Relaxed structures from a DFT study of Al on Mg's site next to interstitial H in MgO (Fm-3m)

They can include metastable forms, forms that only their symmetry keeps from distorting, and reference structures, such as a clean host or a free molecule. Many lattices were held, and may come from another functional. Learned potentials proposed many of the starting structures, and made any amorphous part.

The perfect crystal (MgO), relaxed in r2SCAN with the lattice held:
{"group": "Fm-3m", "cell": {"a": 4.204}, "sites": [["Mg", "4a", 0, 0, 0], ["O", "4b", 0, 0, 0.5]]}
